Relaxed structures: P21/c SrBiO3(10-1) on P-4m2 AlInAs2(112) [zincblende (110)]

1 cell of SrBiO3(10-1) on 1 of AlInAs2(112), with [010] along [1-10]; the film is strained by −2.0% and −4.3% in the plane and +3.2% along its normal. The learned potential PET-MAD placed the film on the substrate, for up to three pairs of terminations. DFT then relaxed up to 6 Å on each side of the interface, with the rest of the substrate held and the rest of the film rigid, and the same atoms of each slab alone.

The interface (11 Al, 22 As, 16 Bi, 11 In, 48 O and 16 Sr atoms), relaxed in r2SCAN+rVV10:
124
Lattice="5.8546 0 0 0 8.3105 0 0 0 60.48" pbc="T T F"
As 4.309 1.824 7.134
As 4.106 6.201 7.308
In 5.434 4.046 7.896
Al 5.421 8.14 7.94
In 2.947 1.926 9.412
Al 2.928 6.101 9.465
As 1.459 8.08 9.459
As 1.482 4.103 9.652
As 4.375 6.022 11.499
Al 5.842 4.028 11.629
In 5.83 8.201 11.635
As 4.35 2.053 11.668
As 1.464 3.958 13.594
Al 2.927 1.97 13.683
In 2.927 6.125 13.683
As 1.464 8.292 13.772
As 4.391 1.895 15.671
In 0 4.063 15.761
As 4.391 6.23 15.85
Al 0 8.218 15.761
As 1.464 8.144 17.749
In 2.927 2.001 17.838
Al 2.927 6.156 17.838
As 1.464 4.168 17.927
As 4.391 6.081 19.827
Al 0 4.093 19.916
In 0 8.249 19.916
As 4.391 2.106 20.005
As 1.464 4.019 21.904
Al 2.927 2.031 21.993
In 2.927 6.187 21.993
As 1.464 0.043 22.082
As 4.372 1.95 24.005
In 5.848 4.107 24.061
As 4.416 6.287 24.138
Al 0.001 8.283 24.064
As 1.507 8.172 26.027
Al 2.985 6.196 26.135
In 2.9 2.072 26.182
As 1.462 4.254 26.216
In 5.796 8.096 28.08
As 4.606 2.163 28.195
Al 0.047 4.368 28.222
As 4.115 6.118 28.279
O 3.721 2.071 29.78
O 0.802 4.332 29.79
O 0.661 8.138 30.109
Sr 1.496 2.102 30.913
Bi 4.426 4.14 31.016
Sr 1.731 6.186 31.06
Bi 4.511 8.199 31.159
O 4.312 6.188 31.851
O 2.806 3.662 32.4
O 2.656 0.477 32.493
O 5.669 3.33 32.483
O 5.498 0.348 32.997
O 1.232 6.309 33.458
Sr 4.132 2.084 34.065
Bi 1.414 4.082 34.066
Bi 1.433 8.287 34.115
Sr 4.604 6.246 34.284
O 1.586 1.956 34.785
O 3.063 7.8 35.339
O 3.168 4.567 35.432
O 0.235 7.861 35.846
O 0.155 4.573 36.026
O 4.498 2.161 36.527
Sr 1.606 6.215 37.134
Sr 1.122 2.066 37.21
Bi 4.293 4.138 37.174
Bi 4.29 8.293 37.174
O 4.084 6.114 37.822
O 2.579 3.697 38.326
O 2.488 0.415 38.496
O 5.423 3.705 38.91
O 5.501 0.418 39.091
O 1.159 6.316 39.592
Sr 4.05 2.059 40.2
Bi 1.367 4.137 40.238
Bi 1.364 8.293 40.238
Sr 4.534 6.22 40.276
O 1.572 1.958 40.886
O 3.08 7.857 41.389
O 3.168 4.567 41.562
O 0.235 7.861 41.976
O 0.155 4.573 42.156
O 4.498 2.161 42.657
Sr 1.122 2.066 43.34
Bi 4.293 4.138 43.304
Sr 1.606 6.215 43.264
Bi 4.29 8.293 43.304
O 4.084 6.114 43.952
O 2.579 3.697 44.456
O 2.488 0.415 44.626
O 5.423 3.705 45.04
O 5.501 0.418 45.221
O 1.159 6.316 45.721
Sr 4.05 2.059 46.329
Bi 1.367 4.137 46.368
Sr 4.534 6.22 46.405
Bi 1.364 8.293 46.367
O 1.572 1.958 47.015
O 3.08 7.857 47.519
O 3.168 4.567 47.692
O 0.235 7.861 48.105
O 0.155 4.573 48.285
O 4.399 2.165 48.774
Bi 4.309 0.014 49.413
Sr 1.09 2.168 49.425
Bi 4.281 4.145 49.453
Sr 1.56 6.215 49.464
O 4.067 6.143 50.056
O 2.361 0.347 50.452
O 2.457 3.828 50.606
O 5.482 3.661 51.04
O 5.597 0.252 51.324
O 1.273 6.32 52.198
Bi 1.627 0.066 52.34
Sr 4.588 6.223 52.448
Bi 1.701 4.114 52.624
Sr 4.575 2.086 52.766
O 1.246 1.962 53.111
O 3.426 8.213 53.266
O 3.599 4.231 53.363

The strained slab of P21/c SrBiO3(10-1) alone (16 Bi, 48 O and 16 Sr atoms), relaxed in r2SCAN+rVV10:
80
Lattice="5.8546 0 0 0 8.3105 0 0 0 38.4" pbc="T T F"
O 0.958 4.222 7.684
O 0.976 8.211 7.666
Bi 4.852 4.172 8.218
Bi 4.874 8.278 8.226
Sr 1.874 2.057 8.442
O 4.652 2.075 8.647
Sr 1.954 6.215 8.655
O 4.531 6.22 8.98
O 2.762 0.311 10.043
O 2.737 3.802 10.057
O 5.584 0.151 10.421
O 5.562 3.993 10.494
O 1.429 6.19 11.107
Sr 4.232 2.068 11.272
Sr 4.541 6.255 11.399
Bi 1.447 4.134 11.583
Bi 1.457 8.293 11.555
O 1.527 2.087 12.165
O 3.216 4.575 12.813
O 3.06 7.847 12.843
O 0.283 7.87 13.226
O 0.203 4.582 13.406
O 4.546 2.169 13.908
Sr 1.654 6.223 14.515
Sr 1.17 2.075 14.591
Bi 4.34 4.146 14.554
Bi 4.338 8.302 14.555
O 4.131 6.122 15.203
O 2.626 3.705 15.706
O 2.535 0.423 15.876
O 5.47 3.713 16.291
O 5.548 0.426 16.472
O 1.207 6.324 16.972
Sr 4.097 2.068 17.58
Bi 1.414 4.145 17.619
Bi 1.412 8.301 17.618
Sr 4.581 6.228 17.656
O 1.62 1.966 18.266
O 3.127 7.865 18.77
O 3.216 4.575 18.942
O 0.283 7.87 19.356
O 0.203 4.582 19.536
O 4.546 2.169 20.038
Sr 1.654 6.223 20.645
Sr 1.17 2.075 20.72
Bi 4.34 4.146 20.684
Bi 4.338 8.302 20.684
O 4.131 6.122 21.332
O 2.626 3.706 21.836
O 2.535 0.423 22.006
O 5.47 3.713 22.421
O 5.548 0.426 22.602
O 1.207 6.324 23.102
Sr 4.097 2.068 23.71
Bi 1.414 4.145 23.749
Bi 1.412 8.301 23.748
Sr 4.581 6.229 23.786
O 1.62 1.966 24.396
O 3.127 7.865 24.899
O 3.216 4.575 25.072
O 0.283 7.87 25.486
O 0.203 4.582 25.666
O 4.446 2.173 26.155
Bi 4.357 0.022 26.793
Sr 1.137 2.176 26.805
Bi 4.329 4.153 26.834
Sr 1.608 6.223 26.844
O 4.114 6.152 27.437
O 2.409 0.355 27.833
O 2.505 3.836 27.987
O 5.529 3.669 28.421
O 5.644 0.261 28.705
O 1.32 6.328 29.579
Bi 1.674 0.074 29.721
Sr 4.635 6.232 29.828
Bi 1.748 4.123 30.004
Sr 4.622 2.094 30.147
O 1.294 1.97 30.491
O 3.473 8.221 30.646
O 3.647 4.239 30.743

The interface (11 Al, 22 As, 16 Bi, 11 In, 48 O and 16 Sr atoms), relaxed in r2SCAN+rVV10:
124
Lattice="5.8546 0 0 0 8.3105 0 0 0 60.48" pbc="T T F"
As 4.309 1.824 6.966
As 4.106 6.201 7.14
In 5.434 4.046 7.728
Al 5.421 8.14 7.772
In 2.947 1.926 9.244
Al 2.928 6.101 9.297
As 1.459 8.08 9.29
As 1.482 4.103 9.484
As 4.375 6.022 11.331
As 4.35 2.053 11.5
Al 5.842 4.028 11.461
In 5.83 8.201 11.467
As 1.464 3.958 13.426
Al 2.927 1.97 13.515
In 2.927 6.125 13.515
As 1.464 8.292 13.604
As 4.391 1.895 15.503
In 0 4.063 15.593
Al 0 8.218 15.593
As 4.391 6.23 15.681
As 1.464 8.144 17.581
In 2.927 2.001 17.67
Al 2.927 6.156 17.67
As 1.464 4.168 17.759
Al 0 4.093 19.748
As 4.391 6.081 19.659
In 0 8.249 19.748
As 4.391 2.106 19.837
As 1.464 4.019 21.736
Al 2.927 2.031 21.825
In 2.927 6.187 21.825
As 1.464 0.043 21.914
As 4.364 1.949 23.822
In 5.834 4.096 23.877
Al 5.829 8.293 23.876
As 4.39 6.282 24.026
As 1.482 8.262 25.812
Al 2.793 6.215 25.941
As 1.476 4.163 26.004
In 3.036 2.055 26.087
As 4.365 6.135 27.833
In 0.011 0.011 27.92
Al 5.801 4.121 27.901
As 4.367 2.14 28.326
O 0.609 4.425 29.469
O 3.789 6.042 29.564
O 0.841 7.959 29.796
Bi 1.686 5.935 30.629
Bi 1.66 1.99 30.691
Sr 4.61 4.08 31.094
Sr 4.527 8.036 31.058
O 2.193 3.894 31.57
O 5.789 1.799 31.917
O 2.834 1.157 32.242
O 0.094 6.341 32.265
O 3.106 6.444 32.703
O 4.556 4.037 33.512
Sr 1.61 8.035 33.833
Bi 4.666 1.884 33.928
Sr 1.975 4.034 33.965
Bi 4.704 6.057 33.971
O 4.974 8.037 34.562
O 0.53 5.615 35.124
O 0.578 2.354 35.233
O 3.5 5.649 35.647
O 3.42 2.361 35.827
O 1.909 8.259 36.328
Sr 4.871 4.002 36.935
Bi 1.703 1.926 36.975
Bi 1.701 6.081 36.975
Sr 4.387 8.164 37.011
O 1.494 3.901 37.623
O 5.844 1.485 38.127
O 5.753 6.513 38.297
O 2.833 1.492 38.711
O 2.911 6.516 38.892
O 4.424 4.103 39.393
Bi 4.631 1.924 40.039
Bi 4.629 6.08 40.039
Sr 1.46 8.157 40
Sr 1.944 4.007 40.077
O 4.837 8.056 40.687
O 0.49 5.644 41.19
O 0.578 2.354 41.363
O 3.5 5.649 41.777
O 3.42 2.361 41.956
O 1.909 8.259 42.458
Bi 1.703 1.926 43.105
Sr 4.871 4.002 43.065
Bi 1.701 6.081 43.105
Sr 4.387 8.164 43.141
O 1.494 3.901 43.753
O 5.844 1.485 44.257
O 5.753 6.513 44.427
O 2.833 1.492 44.841
O 2.911 6.516 45.022
O 4.424 4.103 45.522
Sr 1.46 8.157 46.13
Bi 4.631 1.924 46.169
Sr 1.944 4.007 46.206
Bi 4.629 6.08 46.168
O 4.837 8.056 46.816
O 0.49 5.644 47.32
O 0.578 2.354 47.492
O 3.5 5.649 47.906
O 3.42 2.361 48.086
O 1.82 8.242 48.572
Sr 4.888 3.974 49.149
Bi 1.721 1.917 49.234
Sr 4.393 8.183 49.238
Bi 1.652 6.084 49.272
O 1.587 3.91 49.851
O 5.731 1.647 50.215
O 5.44 6.228 50.237
O 2.928 1.309 50.843
O 4.413 3.887 51.522
O 2.792 6.314 51.981
Bi 4.78 1.925 52.177
Sr 2.085 3.883 52.324
Bi 4.83 6.052 52.255
O 5.18 8.184 52.418
Sr 1.875 0.251 52.838
O 0.608 2.298 53.164
O 3.305 2.064 53.529

The strained slab of P21/c SrBiO3(10-1) alone (16 Bi, 48 O and 16 Sr atoms), relaxed in r2SCAN+rVV10:
80
Lattice="5.8546 0 0 0 8.3105 0 0 0 38.4" pbc="T T F"
O 0.399 5.99 7.245
O 3.547 5.751 7.606
Sr 4.822 7.807 7.93
O 2.281 8.177 8.408
Bi 1.924 2.004 8.521
Sr 5.026 4.16 8.458
Bi 1.868 6.122 8.596
O 5.739 1.734 8.722
O 1.5 4.152 9.243
O 5.847 6.716 9.942
O 2.498 1.83 10.545
O 2.765 6.361 10.582
O 4.513 4.118 10.927
Bi 4.553 1.946 11.52
Bi 4.625 6.117 11.546
Sr 1.449 8.175 11.533
Sr 1.918 4.08 11.634
O 4.701 8.107 12.201
O 0.415 5.695 12.785
O 0.579 2.351 12.851
O 3.501 5.645 13.265
O 3.421 2.357 13.445
O 1.909 8.255 13.947
Bi 1.704 1.922 14.593
Sr 4.872 3.999 14.554
Bi 1.701 6.077 14.594
Sr 4.388 8.161 14.63
O 1.495 3.898 15.241
O 5.844 1.481 15.745
O 5.753 6.51 15.915
O 2.834 1.489 16.33
O 2.912 6.512 16.511
O 4.425 4.1 17.011
Sr 1.46 8.154 17.619
Bi 4.632 1.921 17.658
Sr 1.944 4.004 17.695
Bi 4.63 6.077 17.657
O 4.838 8.053 18.305
O 0.491 5.641 18.809
O 0.579 2.351 18.981
O 3.501 5.645 19.395
O 3.421 2.357 19.575
O 1.909 8.256 20.076
Bi 1.704 1.922 20.723
Sr 4.872 3.999 20.683
Bi 1.701 6.077 20.723
Sr 4.388 8.161 20.759
O 1.495 3.898 21.371
O 5.844 1.481 21.875
O 5.753 6.51 22.045
O 2.834 1.489 22.459
O 2.912 6.512 22.64
O 4.425 4.1 23.141
Sr 1.46 8.154 23.749
Bi 4.632 1.921 23.788
Sr 1.944 4.004 23.825
Bi 4.63 6.077 23.787
O 4.838 8.053 24.435
O 0.491 5.641 24.938
O 0.579 2.351 25.111
O 3.501 5.645 25.525
O 3.421 2.357 25.705
O 1.82 8.239 26.191
Sr 4.889 3.97 26.768
Bi 1.722 1.914 26.852
Bi 1.653 6.08 26.89
Sr 4.394 8.18 26.856
O 1.587 3.907 27.47
O 5.732 1.643 27.834
O 5.441 6.224 27.856
O 2.929 1.306 28.462
O 4.414 3.884 29.14
O 2.792 6.31 29.599
Bi 4.78 1.922 29.796
Sr 2.086 3.88 29.942
Bi 4.83 6.049 29.873
O 5.181 8.181 30.036
Sr 1.876 0.248 30.457
O 0.608 2.295 30.782
O 3.306 2.06 31.148
